Relaxed surfaces of Rb2SiBr4 (P21/m)

Miller indices refer to the conventional cell with roughly a = 7.7 Å, b = 7.1 Å, c = 10.3 Å, beta = 116.5°. A slab's termination, or an adsorbate's site, needn't be the most stable one. Unless it was free, the lattice is the bulk crystal's, which may come from another functional.

A (10-1) slab (16 Br, 8 Rb and 4 Si atoms), relaxed in r2SCAN with the first 12 atoms held:
28
Lattice="7.1197 0 0 0 9.6716 0 0 0 29.7901" pbc="T T F"
Br 5.34 2.319 12.609
Br 1.78 8.925 12.699
Rb 5.34 8.53 13.205
Br 3.582 5.297 13.551
Br 7.097 5.297 13.551
Si 5.34 3.982 14.454
Si 1.78 1.425 15.336
Br 0.022 0.111 16.239
Br 3.538 0.111 16.239
Rb 1.78 6.549 16.585
Br 5.34 6.154 17.091
Br 1.78 3.088 17.181
Si 1.78 3.396 7.878
Br 0.03 2.103 8.822
Br 3.53 2.103 8.822
Rb 1.78 8.614 9.408
Br 1.78 5.133 9.63
Br 5.34 8.144 9.815
Rb 5.34 4.904 10.235
Rb 1.78 2.531 11.982
Rb 5.34 2.876 17.808
Rb 1.78 0.504 19.555
Br 1.78 6.935 19.975
Br 5.34 0.274 20.16
Rb 5.34 6.465 20.382
Br 3.59 3.305 20.968
Br 7.089 3.305 20.968
Si 5.34 2.012 21.912

A (100) slab (16 Br, 8 Rb and 4 Si atoms), relaxed in r2SCAN with the first 8 atoms held:
28
Lattice="7.1197 0 0 0 10.5546 0 0 0 29.7105" pbc="T T F"
Br 5.34 0.547 12.663
Br 1.78 3.099 14.354
Si 1.78 6.496 14.718
Br 1.78 8.975 14.872
Rb 5.34 3.17 14.992
Rb 5.34 9.262 15.456
Br 0.022 6.189 16.283
Br 3.538 6.189 16.283
Si 1.78 2.879 7.879
Br 1.78 5.332 7.917
Rb 5.34 5.559 8.701
Br 0.03 2.585 9.458
Br 3.53 2.585 9.458
Br 3.577 7.991 10.662
Br 7.103 7.991 10.662
Rb 1.78 4.949 11.532
Rb 1.78 0.484 12.065
Br 5.34 5.232 12.119
Si 5.34 7.744 12.227
Br 3.563 0.942 17.405
Br 7.116 0.942 17.405
Rb 1.78 3.834 18.152
Rb 1.78 8.546 18.505
Br 5.34 3.714 18.73
Si 5.34 1.078 19.012
Br 5.34 8.733 19.006
Br 1.78 6.037 20.751
Rb 5.34 6.126 21.016
